Relaxed structures from a DFT study of interstitial H in a stack of monoclinic HfO2(001) between TiN(111) electrodes

They can include metastable forms and reference structures, such as a clean host or a free molecule. Learned potentials proposed many of the starting structures, and made any amorphous part.

A periodic cell (HHf72N60O144Ti80, net moment 0.4 μB), relaxed in r2SCAN:
357
Lattice="15.3412 0 0 0 10.3626 0 -0.6477 1.15 25.4566" pbc="T T T"
Ti 14.103 2.772 0.002
Ti 6.424 5.37 -0.002
Ti 4.854 7.958 0.016
Ti 9.405 0.084 0.141
Ti 0.281 0.217 0.079
Ti 6.444 0.169 0.079
Ti 1.741 2.72 0.11
Ti 4.875 2.698 0.06
Ti 7.956 2.781 0.096
Ti 9.414 5.331 0.114
Ti 0.241 5.402 0.098
Ti 1.739 7.936 0.117
Ti 7.902 7.947 0.073
N 1.85 0.997 1.139
N 11.03 1.016 1.134
N 14.074 1.049 1.137
N 3.339 3.596 1.133
N 6.397 3.629 1.136
N 12.547 3.646 1.125
N 1.832 6.179 1.114
N 4.848 6.19 1.123
N 11.022 6.198 1.108
N 14.035 6.235 1.138
N 0.23 8.806 1.147
N 12.528 8.823 1.108
N 4.851 1.002 1.152
N 7.932 1.031 1.226
N 0.258 3.617 1.156
N 9.493 3.595 1.173
N 7.927 6.205 1.178
N 9.475 8.744 1.186
N 3.323 8.772 1.158
N 6.405 8.772 1.172
Ti 3.332 1.841 2.333
Ti 12.555 1.875 2.291
Ti 1.822 4.484 2.334
Ti 4.86 4.461 2.297
Ti 11.029 4.479 2.314
Ti 14.052 4.477 2.313
Ti 3.327 7.025 2.308
Ti 12.536 7.049 2.275
Ti 4.865 9.646 2.334
Ti 1.813 9.655 2.338
Ti 11.018 9.659 2.341
Ti 14.053 9.658 2.306
Ti 0.272 1.879 2.384
Ti 6.418 1.891 2.378
Ti 9.454 1.906 2.376
Ti 7.916 4.478 2.368
Ti 6.407 7.038 2.362
Ti 0.249 7.074 2.365
Ti 9.469 7.08 2.35
Ti 7.935 9.639 2.393
N 12.531 0.17 3.564
N 1.796 2.728 3.596
N 4.857 2.737 3.58
N 7.939 2.754 3.615
N 11.015 2.758 3.583
N 14.061 2.754 3.567
N 0.26 5.328 3.581
N 3.325 5.325 3.577
N 6.391 5.329 3.586
N 9.477 5.334 3.601
N 12.532 5.354 3.56
N 1.794 7.907 3.592
N 4.861 7.911 3.578
N 7.938 7.916 3.611
N 11.009 7.932 3.584
N 14.052 7.938 3.562
N 0.257 10.505 3.584
N 3.323 10.502 3.587
N 6.394 10.511 3.596
N 9.483 10.517 3.608
Ti 1.779 0.994 4.85
Ti 4.85 0.99 4.82
Ti 7.928 1.03 4.829
Ti 11.005 1.044 4.849
Ti 14.069 1.032 4.808
Ti 0.266 3.621 4.808
Ti 3.315 3.58 4.809
Ti 6.4 3.601 4.822
Ti 12.529 3.606 4.821
Ti 1.776 6.178 4.84
Ti 4.843 6.167 4.805
Ti 7.932 6.215 4.832
Ti 11 6.224 4.846
Ti 14.075 6.216 4.803
Ti 0.266 8.801 4.804
Ti 3.314 8.758 4.819
Ti 6.399 8.782 4.83
Ti 12.532 8.785 4.819
Ti 9.461 3.613 4.864
Ti 9.46 8.793 4.87
N 0.258 1.846 6.021
N 3.327 1.848 6.024
N 6.395 1.856 6.013
N 9.484 1.885 6.019
N 12.496 1.928 6.039
N 1.802 4.428 6.028
N 4.843 4.484 5.992
N 7.915 4.463 6.049
N 11.008 4.487 6.032
N 14.076 4.468 6.001
N 0.258 7.027 6.021
N 3.329 7.029 6.021
N 6.39 7.035 6.011
N 9.487 7.066 6.022
N 12.499 7.108 6.035
N 1.802 9.608 6.03
N 14.076 9.647 6.001
N 4.839 9.662 5.994
N 11.007 9.668 6.031
N 7.916 9.642 6.052
Ti 1.779 2.694 7.148
Ti 14.08 2.708 7.094
Ti 4.894 2.769 7.064
Ti 6.397 5.288 7.122
Ti 9.453 5.372 7.13
Ti 12.609 5.364 7.071
Ti 1.777 7.872 7.145
Ti 4.897 7.947 7.065
Ti 14.08 7.888 7.093
Ti 6.394 10.468 7.119
Ti 12.608 10.544 7.072
Ti 9.452 10.554 7.129
Ti 7.924 2.692 7.197
Ti 0.254 5.247 7.155
Ti 3.344 5.296 7.171
Ti 7.926 7.866 7.197
Ti 0.252 10.431 7.158
Ti 3.344 10.476 7.175
Ti 11.004 2.832 7.263
Ti 11.004 8.014 7.266
O 13.929 1.045 8.446
O 3.349 3.434 8.386
O 13.94 6.231 8.441
O 3.352 8.611 8.385
O 7.917 0.881 8.55
O 6.255 3.533 8.459
O 6.262 8.715 8.457
O 0.428 3.557 8.553
O 7.914 6.068 8.55
O 0.425 8.731 8.551
O 11.202 2.876 9.296
O 11.204 8.058 9.296
Hf 4.221 1.769 9.63
Hf 4.217 6.951 9.632
Hf 9.517 1.879 9.677
Hf 9.519 7.06 9.681
Hf 15.009 2.072 9.842
Hf 2.16 4.531 9.793
Hf 15.006 7.253 9.849
Hf 2.161 9.711 9.79
Hf 7.288 4.516 9.926
Hf 12.239 4.479 9.855
Hf 7.28 9.697 9.932
Hf 12.239 9.667 9.854
O 5.585 0.484 10.322
O 5.589 5.671 10.32
O 10.639 5.553 10.411
O 10.637 10.738 10.41
O 0.571 5.593 10.477
O 0.565 10.764 10.462
O 13.776 3.408 10.823
O 13.773 8.593 10.824
O 8.739 3.341 10.946
O 8.735 8.523 10.948
O 3.535 3.32 10.975
O 3.527 8.499 10.978
O 3.15 0.72 11.188
O 8.282 0.773 11.235
O 13.49 0.838 11.202
O 3.153 5.9 11.195
O 8.283 5.953 11.24
O 13.489 6.018 11.193
O 0.981 3.21 11.402
O 0.974 8.382 11.415
O 6.307 3.543 11.592
O 6.302 8.723 11.6
O 11.482 3.663 11.869
O 11.471 8.846 11.856
Hf 4.735 4.785 12.111
Hf 14.907 4.77 12.115
Hf 4.718 9.952 12.121
Hf 14.914 9.968 12.113
Hf 9.835 4.806 12.212
Hf 9.832 9.995 12.212
Hf 2.425 2.212 12.528
Hf 2.415 7.385 12.543
Hf 12.65 7.404 12.533
Hf 7.564 2.232 12.563
Hf 12.674 2.224 12.557
Hf 7.567 7.415 12.568
O 5.959 0.992 12.943
O 5.958 6.186 12.949
O 0.877 0.911 13.002
O 11.033 1.082 12.959
O 0.865 6.058 13.043
O 11.021 6.27 12.954
O 4.038 3.295 13.521
O 14.261 3.279 13.502
O 4.008 8.48 13.531
O 14.253 8.452 13.485
O 9.136 3.306 13.571
O 9.14 8.489 13.579
O 3.58 0.665 13.78
O 8.681 0.668 13.825
O 3.591 5.833 13.788
O 13.779 5.811 13.799
O 8.684 5.852 13.833
O 13.819 10.985 13.814
O 1.611 3.066 14.279
O 1.585 8.219 14.275
O 6.749 2.996 14.351
O 6.748 8.182 14.358
O 11.963 2.868 14.504
O 11.966 8.056 14.493
Hf -0.092 7.007 14.689
Hf 5.145 1.742 14.751
Hf 0.011 1.75 14.757
Hf 10.239 1.773 14.801
Hf 5.132 6.956 14.763
Hf 10.25 6.95 14.808
Hf 2.989 4.311 15.142
Hf 8.014 4.371 15.206
Hf 13.129 4.351 15.211
Hf 8.026 9.546 15.21
Hf 2.894 9.551 15.177
Hf 13.11 9.558 15.22
O 11.441 5.461 15.528
O 11.424 10.643 15.528
O 6.363 5.56 15.574
O 1.38 5.719 15.6
O 6.379 10.73 15.57
O 1.272 10.756 15.577
O 4.474 3.246 16.129
O 14.734 3.273 16.149
O 14.695 8.446 16.143
O 9.586 3.265 16.18
O 4.464 8.436 16.156
O 9.595 8.44 16.193
H 1.786 6.274 16.292
O 14.241 0.743 16.426
O 3.994 5.901 16.424
O 9.116 5.912 16.437
O 14.293 5.914 16.405
O 4.006 11.082 16.404
O 9.109 11.092 16.419
O 2.105 3.643 16.962
O 7.205 3.609 17.004
O 2.111 8.786 16.996
O 7.222 8.787 17.024
O 12.425 3.72 17.131
O 12.407 8.901 17.134
Hf 5.577 4.806 17.409
Hf 10.685 4.803 17.417
Hf 0.464 9.989 17.406
Hf 5.572 9.985 17.397
Hf 10.664 9.971 17.413
Hf 0.412 4.745 17.458
Hf 3.323 2.211 17.811
Hf 8.456 2.215 17.824
Hf 13.572 2.191 17.846
Hf 8.466 7.39 17.849
Hf 13.584 7.397 17.846
Hf 3.383 7.414 17.859
O 11.853 1.123 18.099
O 1.679 6.235 18.106
O 11.867 6.317 18.108
O 1.674 1.049 18.166
O 6.822 0.995 18.218
O 6.825 6.178 18.234
O -0.2 3.314 18.788
O 4.882 3.332 18.757
O 10.018 3.308 18.78
O -0.188 8.504 18.789
O 4.917 8.521 18.787
O 10.02 8.501 18.81
O 9.56 5.841 19.039
O 14.69 5.836 19.05
O 9.527 11.011 19.009
O 4.442 11.054 19.023
O 4.457 5.879 19.066
O 14.678 11.018 19.055
O 2.532 2.95 19.624
O 7.629 2.98 19.607
O 2.551 8.114 19.656
O 7.653 8.137 19.662
O 12.876 2.806 19.761
O 12.868 8.011 19.77
Hf 11.141 1.717 20.006
Hf 6.02 1.76 20.027
Hf 11.136 6.925 20.037
Hf 0.887 1.767 20.069
Hf 6.047 6.928 20.067
Hf 0.877 6.971 20.064
Hf 3.728 4.38 20.43
Hf 3.745 9.575 20.43
Hf 8.911 4.35 20.452
Hf 14.013 4.367 20.471
Hf 8.877 9.583 20.464
Hf 14.024 9.552 20.485
O 12.316 5.452 20.671
O 12.313 10.598 20.691
O 2.097 5.554 20.775
O 2.115 10.728 20.777
O 7.297 5.583 20.957
O 7.245 10.763 20.965
O 10.555 3.288 21.323
O 0.209 3.219 21.418
O 5.297 3.226 21.369
O 5.324 8.416 21.381
O 10.461 8.453 21.408
O 0.205 8.389 21.467
O 4.872 11.056 21.633
O 9.95 11.063 21.555
O 4.917 5.83 21.711
O -0.267 5.856 21.706
O 9.956 5.877 21.656
O -0.263 11.035 21.692
O 8.104 3.461 22.169
O 2.929 3.66 22.223
O 8.001 8.714 22.299
O 2.996 8.877 22.266
O 13.268 3.835 22.375
O 13.281 9.059 22.481
Hf 6.437 4.589 22.634
Hf 1.269 4.749 22.729
Hf 11.526 4.774 22.695
Hf 6.316 9.861 22.677
Hf 11.457 9.921 22.706
Hf 1.32 9.94 22.756
Hf 14.046 2.03 22.869
Hf 4.031 2.148 22.947
Hf 4.106 7.319 22.934
Hf 14.082 7.254 22.919
Hf 9.401 7.45 22.95
Hf 9.689 2.297 22.957
O 12.109 1.471 23.092
O 12.172 6.621 23.165
O 2.266 1.253 23.324
O 2.476 6.27 23.302
O 5.673 3.119 24.066
O 5.726 8.305 24.09
O -0.118 3.075 24.187
O 7.363 5.633 24.151
O 4.539 10.793 24.223
O 7.261 10.789 24.238
O 10.125 10.933 24.24
O 8.718 2.961 24.545
Ti 11.93 1.303 25.253
Ti 2.649 6.415 25.33
Ti 11.922 6.499 25.273
Ti 2.678 1.198 25.356
Ti 10.386 3.897 25.423
Ti 10.343 9.103 25.411
Ti 13.432 9.131 25.416

A periodic cell (HHf72N60O144Ti80, net moment 0.4 μB), relaxed in r2SCAN:
357
Lattice="15.3412 0 0 0 10.3626 0 -0.6477 1.15 25.4566" pbc="T T T"
Ti 6.425 5.373 0.002
Ti 4.856 7.967 0.017
Ti 9.409 0.087 0.136
Ti 0.284 0.216 0.079
Ti 6.443 0.17 0.08
Ti 1.74 2.719 0.104
Ti 4.875 2.704 0.059
Ti 7.95 2.779 0.091
Ti 9.413 5.333 0.113
Ti 0.242 5.403 0.098
Ti 1.74 7.937 0.114
Ti 7.896 7.948 0.067
N 1.85 1 1.136
N 11.03 1.018 1.132
N 14.074 1.05 1.131
N 3.337 3.596 1.133
N 6.395 3.63 1.137
N 12.547 3.648 1.121
N 1.832 6.182 1.111
N 4.849 6.192 1.123
N 11.021 6.199 1.103
N 14.035 6.238 1.131
N 0.229 8.804 1.141
N 12.528 8.825 1.103
N 4.85 1.006 1.151
N 7.933 1.031 1.225
N 0.258 3.617 1.153
N 9.488 3.596 1.17
N 7.926 6.205 1.176
N 9.471 8.746 1.182
N 3.323 8.773 1.156
N 6.405 8.774 1.174
Ti 3.331 1.841 2.331
Ti 12.555 1.879 2.286
Ti 1.822 4.484 2.329
Ti 4.858 4.461 2.299
Ti 11.029 4.479 2.312
Ti 14.051 4.478 2.307
Ti 3.328 7.027 2.308
Ti 9.467 7.079 2.348
Ti 12.536 7.051 2.269
Ti 4.863 9.647 2.334
Ti 1.813 9.655 2.334
Ti 11.018 9.659 2.341
Ti 14.051 9.657 2.298
Ti 0.271 1.88 2.38
Ti 6.418 1.893 2.375
Ti 9.453 1.907 2.373
Ti 7.915 4.479 2.367
Ti 6.408 7.04 2.36
Ti 0.248 7.076 2.361
Ti 7.936 9.641 2.392
N 12.531 0.171 3.561
N 1.796 2.728 3.593
N 4.857 2.738 3.58
N 7.939 2.754 3.614
N 11.015 2.758 3.581
N 14.059 2.755 3.563
N 0.259 5.327 3.576
N 3.326 5.327 3.575
N 6.392 5.33 3.585
N 9.478 5.334 3.599
N 12.531 5.355 3.556
N 1.793 7.907 3.589
N 4.861 7.911 3.578
N 7.938 7.916 3.61
N 11.009 7.932 3.581
N 14.05 7.938 3.557
N 0.257 10.505 3.579
N 3.324 10.504 3.585
N 6.394 10.512 3.595
N 9.484 10.516 3.607
Ti 1.78 0.989 4.846
Ti 4.855 0.991 4.822
Ti 7.928 1.029 4.829
Ti 11.005 1.045 4.849
Ti 14.069 1.029 4.805
Ti 0.263 3.621 4.802
Ti 3.316 3.584 4.806
Ti 6.401 3.6 4.822
Ti 12.53 3.606 4.821
Ti 1.777 6.171 4.835
Ti 4.846 6.167 4.807
Ti 7.932 6.215 4.831
Ti 11 6.225 4.844
Ti 14.074 6.213 4.798
Ti 0.263 8.801 4.796
Ti 3.314 8.763 4.815
Ti 6.4 8.78 4.83
Ti 12.534 8.787 4.819
Ti 9.463 3.612 4.862
Ti 9.462 8.791 4.869
N 0.261 1.843 6.02
N 3.328 1.848 6.024
N 6.395 1.855 6.013
N 9.485 1.883 6.02
N 12.499 1.926 6.04
N 1.802 4.427 6.022
N 4.845 4.486 5.996
N 7.916 4.462 6.047
N 11.007 4.485 6.031
N 14.076 4.468 5.994
N 0.259 7.024 6.015
N 3.33 7.028 6.019
N 6.39 7.034 6.011
N 9.488 7.063 6.023
N 12.499 7.105 6.034
N 1.802 9.608 6.022
N 14.076 9.648 5.995
N 4.842 9.664 5.997
N 11.008 9.666 6.032
N 7.917 9.64 6.05
Ti 1.784 2.707 7.136
Ti 14.085 2.706 7.091
Ti 4.897 2.769 7.064
Ti 0.249 5.239 7.146
Ti 6.402 5.287 7.126
Ti 9.452 5.368 7.129
Ti 12.611 5.359 7.067
Ti 1.781 7.884 7.129
Ti 4.899 7.948 7.065
Ti 14.083 7.888 7.086
Ti 0.249 10.419 7.147
Ti 6.4 10.468 7.123
Ti 12.611 10.54 7.073
Ti 9.451 10.55 7.128
Ti 7.923 2.685 7.188
Ti 3.34 5.292 7.175
Ti 7.925 7.861 7.191
Ti 3.341 10.473 7.178
Ti 11.002 2.83 7.267
Ti 11.001 8.01 7.27
O 13.965 1.064 8.424
O 3.349 3.424 8.39
O 13.963 6.243 8.41
O 3.348 8.599 8.382
O 7.924 0.877 8.547
O 0.42 3.498 8.55
O 6.276 3.538 8.453
O 7.919 6.06 8.549
O 0.416 8.689 8.536
O 6.277 8.72 8.451
O 11.197 2.862 9.284
O 11.194 8.043 9.286
Hf 4.226 1.762 9.642
Hf 4.222 6.939 9.642
Hf 9.512 1.867 9.69
Hf 9.504 7.054 9.698
Hf 2.148 4.493 9.817
Hf 2.147 9.679 9.801
Hf 14.999 2.049 9.889
Hf 12.222 4.462 9.892
Hf 14.993 7.241 9.875
Hf 12.223 9.641 9.894
Hf 7.268 4.517 9.961
Hf 7.271 9.693 9.96
O 5.593 0.494 10.32
O 5.588 5.671 10.325
O 10.627 5.548 10.415
O 0.545 5.555 10.437
O 10.636 10.735 10.421
O 0.559 10.734 10.454
O 13.764 3.386 10.833
O 13.761 8.57 10.835
O 8.726 3.331 10.934
O 8.725 8.516 10.941
O 3.528 3.298 10.975
O 3.523 8.486 10.966
O 3.145 0.7 11.162
O 8.28 0.761 11.238
O 13.504 0.814 11.208
O 3.14 5.882 11.154
O 8.27 5.944 11.246
O 13.48 5.998 11.189
O 0.977 8.339 11.309
O 0.986 3.188 11.376
O 6.296 3.54 11.598
O 6.291 8.718 11.591
O 11.462 3.636 11.846
O 11.448 8.813 11.838
Hf 14.905 4.762 12.132
Hf 4.708 9.955 12.141
Hf 4.706 4.773 12.151
Hf 9.819 4.798 12.228
Hf 14.926 9.93 12.156
Hf 9.817 9.98 12.233
Hf 2.409 7.388 12.537
Hf 2.435 2.179 12.558
Hf 7.545 2.222 12.588
Hf 12.671 2.209 12.572
Hf 7.516 7.397 12.614
Hf 12.646 7.388 12.559
O 0.861 0.911 12.978
O 5.957 0.973 12.954
O 11.035 1.058 12.963
O 0.869 6.071 12.975
O 5.915 6.18 12.969
O 11.023 6.233 12.968
O 4.024 3.28 13.523
O 14.257 3.272 13.491
O 14.199 8.445 13.482
O 4.027 8.467 13.494
O 9.123 3.3 13.565
O 9.117 8.479 13.577
O 3.542 5.801 13.74
O 3.574 0.627 13.767
O 8.68 0.665 13.829
O 8.669 5.848 13.829
O 13.813 5.807 13.805
O 13.82 10.975 13.815
O 1.433 8.376 14.064
O 1.61 3.014 14.277
O 6.728 2.994 14.348
O 6.717 8.183 14.377
O 11.952 2.88 14.486
O 11.931 8.06 14.485
Hf 0.002 6.946 14.729
Hf 0.021 1.723 14.772
Hf 5.099 1.736 14.776
Hf 10.24 1.771 14.809
Hf 10.234 6.945 14.815
Hf 4.999 6.986 14.813
Hf 2.893 4.358 15.176
Hf 7.973 4.379 15.207
Hf 13.139 4.353 15.214
Hf 2.888 9.405 15.203
Hf 7.995 9.544 15.222
Hf 13.127 9.528 15.214
H 3.016 7.474 15.379
O 11.441 5.467 15.533
O 1.258 5.578 15.548
O 11.444 10.648 15.527
O 6.346 5.571 15.575
O 1.257 10.712 15.566
O 6.397 10.774 15.596
O 4.451 3.236 16.14
O 14.708 3.248 16.142
O 14.719 8.429 16.147
O 9.584 3.275 16.174
O 9.601 8.441 16.188
O 4.664 8.52 16.235
O 9.11 5.917 16.439
O 14.232 5.918 16.424
O 4.002 11.079 16.407
O 9.13 11.102 16.421
O 14.23 11.096 16.431
O 4.032 5.824 16.466
O 2.098 3.625 16.986
O 7.209 3.595 16.999
O 12.406 3.71 17.124
O 7.275 8.838 17.067
O 2.15 8.882 17.084
O 12.411 8.888 17.123
Hf 0.465 4.823 17.386
Hf 5.588 4.795 17.411
Hf 10.686 4.806 17.405
Hf 0.461 10.009 17.406
Hf 5.57 9.989 17.416
Hf 10.682 9.976 17.398
Hf 3.337 2.207 17.79
Hf 8.466 2.215 17.818
Hf 13.599 2.216 17.831
Hf 3.346 7.388 17.763
Hf 8.471 7.4 17.845
Hf 13.597 7.396 17.842
O 11.875 1.118 18.109
O 11.868 6.321 18.118
O 6.85 1.01 18.25
O 1.658 1.088 18.16
O 1.684 6.244 18.156
O 6.835 6.187 18.238
O -0.192 3.347 18.773
O 4.897 3.315 18.77
O 10.024 3.312 18.783
O -0.189 8.523 18.799
O 4.908 8.499 18.804
O 10.03 8.506 18.813
O 9.564 5.844 19.043
O 14.688 5.866 19.049
O 4.449 11.048 19.031
O 9.544 11.014 19.012
O 4.46 5.866 19.068
O 14.676 11.035 19.061
O 2.551 2.952 19.638
O 7.634 3.003 19.611
O 2.563 8.101 19.651
O 7.66 8.143 19.677
O 12.881 2.828 19.761
O 12.865 8.033 19.785
Hf 11.16 1.728 19.988
Hf 0.897 1.794 20.043
Hf 6.026 1.771 20.015
Hf 6.03 6.945 20.038
Hf 11.147 6.935 20.022
Hf 0.896 6.979 20.048
Hf 3.738 4.386 20.416
Hf 8.914 4.363 20.433
Hf 14.033 4.385 20.437
Hf 3.743 9.558 20.4
Hf 8.889 9.59 20.442
Hf 14.038 9.565 20.474
O 12.324 5.464 20.679
O 12.33 10.619 20.722
O 2.103 5.556 20.802
O 2.109 10.725 20.766
O 7.297 5.592 20.96
O 7.261 10.773 20.975
O 10.555 3.298 21.326
O 0.212 3.236 21.418
O 5.302 3.239 21.379
O 5.329 8.429 21.39
O 10.469 8.467 21.411
O 0.201 8.404 21.474
O 4.88 11.065 21.638
O 9.959 11.074 21.555
O 4.919 5.846 21.717
O -0.261 5.867 21.704
O 9.96 5.888 21.66
O -0.256 11.052 21.691
O 8.107 3.468 22.17
O 2.943 3.668 22.235
O 8.011 8.72 22.305
O 2.995 8.878 22.26
O 13.277 3.848 22.378
O 13.289 9.074 22.523
Hf 6.442 4.598 22.605
Hf 6.331 9.865 22.646
Hf 1.285 4.764 22.698
Hf 11.534 4.783 22.674
Hf 11.464 9.94 22.697
Hf 1.326 9.953 22.721
Hf 14.052 2.046 22.85
Hf 4.04 2.149 22.936
Hf 9.676 2.303 22.936
Hf 4.113 7.333 22.928
Hf 14.089 7.263 22.906
Hf 9.412 7.46 22.934
O 12.12 1.481 23.115
O 12.181 6.622 23.174
O 2.267 1.262 23.323
O 2.483 6.284 23.317
O 5.663 3.125 24.075
O 5.721 8.31 24.098
O -0.126 3.059 24.198
O 7.338 5.623 24.165
O 4.519 10.809 24.246
O 7.249 10.789 24.243
O 10.123 10.935 24.236
O 8.72 2.962 24.544
Ti 2.683 1.198 25.349
Ti 11.93 1.307 25.252
Ti 2.652 6.416 25.33
Ti 11.922 6.499 25.27
Ti 10.381 3.9 25.422
Ti 13.459 3.924 25.449
Ti 10.341 9.11 25.412
Ti 13.432 9.132 25.397
